Relaxed structures: Fm-3m VN(100) on Fm-3m Cs2TeCl6(100)

13 cells of VN(100) on 2 of Cs2TeCl6(100), with [05-1] along [001]; the film is strained by −0.7% and −0.7% in the plane and +0.6% along its normal. The learned potential PET-MAD placed the film on the substrate, for up to three pairs of terminations. DFT then relaxed up to 6 Å on each side of the interface, with the rest of the substrate held and the rest of the film rigid, and the same atoms of each slab alone.

The interface (48 Cl, 16 Cs, 78 N, 8 Te and 78 V atoms), relaxed in r2SCAN+rVV10:
228
Lattice="7.3418 7.3418 0 -7.3418 7.3418 0 0 0 48" pbc="T T F"
Cl 3.665 3.672 6.984
Cl 3.665 11.014 6.984
Cs -3.673 7.343 7.332
Cs 3.669 7.343 7.332
Te -3.668 3.671 9.575
Cl -5.466 5.484 9.636
Cl -1.873 5.486 9.63
Cl 1.876 5.484 9.636
Cl 5.469 5.486 9.63
Cl -5.467 9.195 9.633
Cl -1.875 9.191 9.632
Cl 1.874 9.195 9.633
Cl 5.466 9.191 9.632
Te -3.668 11.013 9.575
Cl -3.666 3.669 12.12
Cl -3.666 11.01 12.12
Cs 0.005 3.668 12.189
Cs 0.005 11.009 12.189
Cs -3.667 7.341 12.262
Cl -0.002 7.338 12.27
Cs 3.674 7.341 12.262
Cl 7.339 7.338 12.27
Te 0 0 14.832
Cl -1.803 1.803 14.832
Cl 1.803 1.803 14.832
Cl -5.539 5.539 14.832
Cl -1.803 5.539 14.832
Cl 1.803 5.539 14.832
Cl 5.539 5.539 14.832
Te 0 7.342 14.832
Cl -1.803 9.145 14.832
Cl 1.803 9.145 14.832
Cl 0 0 17.382
Cs 0 3.671 17.428
Cs -3.671 7.342 17.428
Cl 0 7.342 17.382
Cs 3.671 7.342 17.428
Cs 0 11.013 17.428
Cl -3.671 3.671 17.474
Cl 3.671 3.671 17.474
Cl -1.868 1.868 20.024
Cl 1.868 1.868 20.024
Te -3.671 3.671 20.024
Te 3.671 3.671 20.024
Cl -5.474 5.474 20.024
Cl -1.868 5.474 20.024
Cl 1.868 5.474 20.024
Cl 5.474 5.474 20.024
Cl -1.868 9.209 20.024
Cl 1.868 9.209 20.024
Cl -3.682 3.685 22.571
Cs 0.001 3.682 22.564
Cs 3.658 7.343 22.6
Cl -3.664 11 22.571
Cs -0.001 11.004 22.617
Cs -3.665 7.341 22.69
Cl -0.001 7.349 22.722
Cl 0.004 14.672 22.757
Cl -1.831 1.839 25.044
Cl 1.825 5.509 25.075
Cl 5.501 5.562 25.13
Cl 1.827 9.134 25.146
Cl 1.759 1.811 25.166
Cl -1.768 5.531 25.171
Cl -5.583 5.584 25.239
Te 0.063 7.308 25.246
Cl -1.777 9.102 25.227
Te 7.267 7.382 25.253
Cs -0.011 3.664 27.408
Cs -0.028 11.014 27.403
Cl 0.305 7.208 27.896
Cl 6.945 7.531 27.949
N -3.067 4.514 30.471
N -0.226 4.999 30.479
N 2.631 5.629 30.454
N -3.553 7.303 30.508
N -4.211 10.143 30.451
N -1.353 10.657 30.52
N 1.447 11.276 30.469
N 0.353 2.239 30.583
N 5.428 6.165 30.561
N -6.385 6.715 30.576
N 2.062 8.438 30.573
N 4.859 9.003 30.565
V 0.903 6.678 30.742
V 6.705 7.823 30.728
N -0.788 7.883 30.699
V -1.458 3.354 30.819
V 1.504 3.969 30.782
V 4.261 4.452 30.769
V -4.74 5.668 30.772
V -1.862 6.15 30.803
V 3.729 7.322 30.781
V -5.21 8.424 30.807
V -2.554 9.036 30.808
V 0.421 9.534 30.844
V 3.132 10.207 30.792
V -0.282 12.326 30.831
V 0.326 2.095 32.604
V -3.017 4.415 32.59
V -0.196 5.119 32.564
V 2.616 5.602 32.568
V 5.446 6.126 32.602
V -6.474 6.844 32.643
V -3.676 7.296 32.618
V 1.932 8.399 32.643
V 4.911 9.091 32.594
V -4.093 10.174 32.569
V -1.412 10.759 32.627
V 1.585 11.199 32.581
N 1.47 3.898 32.69
N 4.277 4.519 32.738
N -4.745 5.596 32.692
N -1.932 6.185 32.724
N 0.956 6.702 32.74
N 3.741 7.33 32.697
N 6.484 7.84 32.728
V -0.677 7.869 32.725
N -2.457 8.978 32.732
N 3.188 10.064 32.748
N -0.16 12.383 32.747
N -1.266 3.383 32.755
N -5.272 8.487 32.759
N 0.318 9.627 32.774
N -0.143 5.038 34.719
N -3.6 7.221 34.748
N 4.908 9.049 34.749
N -4.151 10.198 34.723
N 1.57 11.24 34.73
N 0.346 2.198 34.768
N -3.05 4.472 34.752
N 2.62 5.631 34.751
N 5.472 6.155 34.757
N -6.444 6.781 34.761
N -0.799 7.929 34.795
N 2.01 8.411 34.764
N -1.386 10.692 34.761
V -1.292 3.505 34.91
V 1.515 3.845 34.901
V 4.332 4.586 34.921
V -4.837 5.6 34.911
V -1.825 6.122 34.9
V 0.829 6.723 34.9
V 3.783 7.341 34.902
V 6.429 7.866 34.895
V -5.199 8.485 34.91
V -2.648 8.958 34.894
V 0.34 9.736 34.904
V 3.245 9.984 34.907
V -0.115 12.303 34.899
V 0.351 2.223 36.852
N -1.343 3.352 36.852
N 1.48 3.917 36.852
V -3.038 4.482 36.852
N 4.304 4.482 36.852
V -0.214 5.046 36.852
N -4.732 5.611 36.852
V 2.61 5.611 36.852
N -1.908 6.176 36.852
V 5.434 6.176 36.852
V -6.426 6.741 36.852
N 0.915 6.741 36.852
V -3.603 7.305 36.852
N 3.739 7.305 36.852
V -0.779 7.87 36.852
N 6.563 7.87 36.852
N -5.297 8.435 36.852
V 2.045 8.435 36.852
N -2.473 9 36.852
V 4.869 9 36.852
N 0.351 9.564 36.852
V -4.167 10.129 36.852
N 3.175 10.129 36.852
V -1.343 10.694 36.852
V 1.48 11.259 36.852
N -0.214 12.388 36.852
N 0.354 2.22 38.89
N -3.035 4.479 38.89
N -0.211 5.043 38.89
N 2.613 5.608 38.89
N 5.436 6.173 38.89
N -6.423 6.738 38.89
N -3.599 7.302 38.89
N -0.776 7.867 38.89
N 2.048 8.432 38.89
N 4.872 8.996 38.89
N -4.164 10.126 38.89
N -1.34 10.691 38.89
N 1.483 11.256 38.89
V -1.342 3.348 39.012
V 1.482 3.913 39.012
V 4.305 4.477 39.012
V -4.731 5.607 39.012
V -1.907 6.172 39.012
V 0.917 6.736 39.012
V 3.741 7.301 39.012
V 6.564 7.866 39.012
V -5.295 8.431 39.012
V -2.471 8.995 39.012
V 0.352 9.56 39.012
V 3.176 10.125 39.012
V -0.213 12.384 39.012
V 0.349 2.223 40.813
V -3.039 4.482 40.813
V -0.216 5.046 40.813
V 2.608 5.611 40.813
V 5.432 6.176 40.813
V -6.428 6.741 40.813
V -3.604 7.305 40.813
V -0.78 7.87 40.813
V 2.043 8.435 40.813
V 4.867 9 40.813
V -4.169 10.129 40.813
V -1.345 10.694 40.813
V 1.479 11.259 40.813
N -1.341 3.353 41.068
N 1.483 3.918 41.068
N 4.306 4.483 41.068
N -4.73 5.612 41.068
N -1.906 6.177 41.068
N 0.918 6.742 41.068
N 3.742 7.306 41.068
N 6.565 7.871 41.068
N -5.295 8.436 41.068
N -2.471 9.001 41.068
N 0.353 9.566 41.068
N 3.177 10.13 41.068
N -0.212 12.389 41.068

The strained slab of Fm-3m VN(100) alone (78 N and 78 V atoms), relaxed in r2SCAN+rVV10:
156
Lattice="7.3418 7.3418 0 -7.3418 7.3418 0 0 0 24" pbc="T T F"
N 0.484 2.274 6.686
N -0.108 5.115 6.706
N -6.299 6.801 6.686
N -3.448 7.378 6.703
N -0.659 7.932 6.731
N 2.165 8.481 6.718
N -4.055 10.207 6.731
N -1.213 10.748 6.745
N 1.599 11.334 6.747
N -2.929 4.545 6.793
N 2.727 5.673 6.798
N 5.551 6.236 6.773
N 4.997 9.075 6.756
V -1.191 3.4 7.008
V 1.528 4.002 6.994
V 4.43 4.51 7.023
V -4.596 5.762 6.996
V -1.769 6.219 7.013
V 1.021 6.801 7.021
V 3.866 7.424 7.026
V 6.719 7.9 6.977
V -5.142 8.5 6.992
V -2.356 9.066 6.996
V 0.506 9.591 7.013
V 3.243 10.193 7.023
V -0.078 12.434 7.005
V 0.429 2.3 8.783
V -0.025 5.088 8.846
V -6.333 6.82 8.803
V -3.498 7.261 8.833
V -0.637 8.024 8.826
V 5.054 8.996 8.83
V -3.971 10.247 8.814
V 1.687 11.306 8.811
N -1.254 3.436 8.934
N 1.613 3.923 8.931
V -2.99 4.601 8.882
V 2.702 5.607 8.867
N -4.672 5.683 8.947
N -1.741 6.245 8.932
V 5.567 6.328 8.867
N 6.733 7.941 8.927
N -5.155 8.519 8.906
V 2.129 8.51 8.872
N -2.386 9.008 8.922
V -1.281 10.711 8.866
N -0.084 12.43 8.915
N 4.462 4.597 8.968
N 1.031 6.814 8.954
N 3.823 7.363 8.956
N 0.482 9.686 8.955
N 3.348 10.156 8.956
N 0.457 2.31 10.94
N -6.322 6.846 10.95
N -3.495 7.32 10.949
N -0.672 8.07 10.943
N 4.98 8.945 10.94
N -3.973 10.229 10.943
N 1.71 11.284 10.942
N -2.912 4.631 10.966
N -0.09 5.02 10.953
N 2.592 5.65 10.96
N 5.677 6.257 10.955
N 2.166 8.486 11.005
N -1.265 10.786 10.968
V -0.638 0.701 11.108
V -1.372 3.352 11.089
V 1.667 3.833 11.092
V 4.39 4.773 11.094
V -4.733 5.655 11.098
V -1.611 6.308 11.084
V 0.826 6.802 11.093
V 3.869 7.142 11.079
V -5.126 8.558 11.078
V -2.447 9.022 11.084
V 0.494 9.8 11.096
V 3.507 10.175 11.082
V 0.016 12.37 11.08
V 0.478 2.288 13.035
N -1.216 3.417 13.035
N 1.608 3.982 13.035
V -2.91 4.547 13.035
N 4.432 4.547 13.035
V -0.086 5.111 13.035
N -4.604 5.676 13.035
V 2.737 5.676 13.035
N -1.781 6.241 13.035
V 5.561 6.241 13.035
V -6.299 6.806 13.035
N 1.043 6.806 13.035
V -3.475 7.37 13.035
N 3.867 7.37 13.035
V -0.651 7.935 13.035
N 6.691 7.935 13.035
N -5.169 8.5 13.035
V 2.173 8.5 13.035
N -2.345 9.065 13.035
V 4.996 9.065 13.035
N 0.478 9.629 13.035
V -4.04 10.194 13.035
N 3.302 10.194 13.035
V -1.216 10.759 13.035
V 1.608 11.324 13.035
N -0.086 12.453 13.035
N 0.481 2.284 15.073
N -2.907 4.543 15.073
N -0.083 5.108 15.073
N 2.74 5.673 15.073
N 5.564 6.238 15.073
N -6.296 6.802 15.073
N -3.472 7.367 15.073
N -0.648 7.932 15.073
N 2.176 8.497 15.073
N 4.999 9.061 15.073
N -4.037 10.191 15.073
N -1.213 10.756 15.073
N 1.611 11.321 15.073
V -1.214 3.413 15.195
V 1.609 3.977 15.195
V 4.433 4.542 15.195
V -4.603 5.672 15.195
V -1.779 6.236 15.195
V 1.045 6.801 15.195
V 3.868 7.366 15.195
V 6.692 7.931 15.195
V -5.168 8.495 15.195
V -2.344 9.06 15.195
V 0.48 9.625 15.195
V 3.304 10.19 15.195
V -0.085 12.449 15.195
V 0.477 2.288 16.996
V -2.912 4.546 16.996
V -0.088 5.111 16.996
V 2.736 5.676 16.996
V 5.56 6.241 16.996
V -6.3 6.806 16.996
V -3.476 7.37 16.996
V -0.652 7.935 16.996
V 2.171 8.5 16.996
V 4.995 9.065 16.996
V -4.041 10.194 16.996
V -1.217 10.759 16.996
V 1.606 11.323 16.996
N -1.214 3.418 17.251
N 1.61 3.983 17.251
N 4.434 4.548 17.251
N -4.602 5.677 17.251
N -1.778 6.242 17.251
N 1.045 6.807 17.251
N 3.869 7.371 17.251
N 6.693 7.936 17.251
N -5.167 8.501 17.251
N -2.343 9.066 17.251
N 0.481 9.63 17.251
N 3.304 10.195 17.251
N -0.084 12.454 17.251
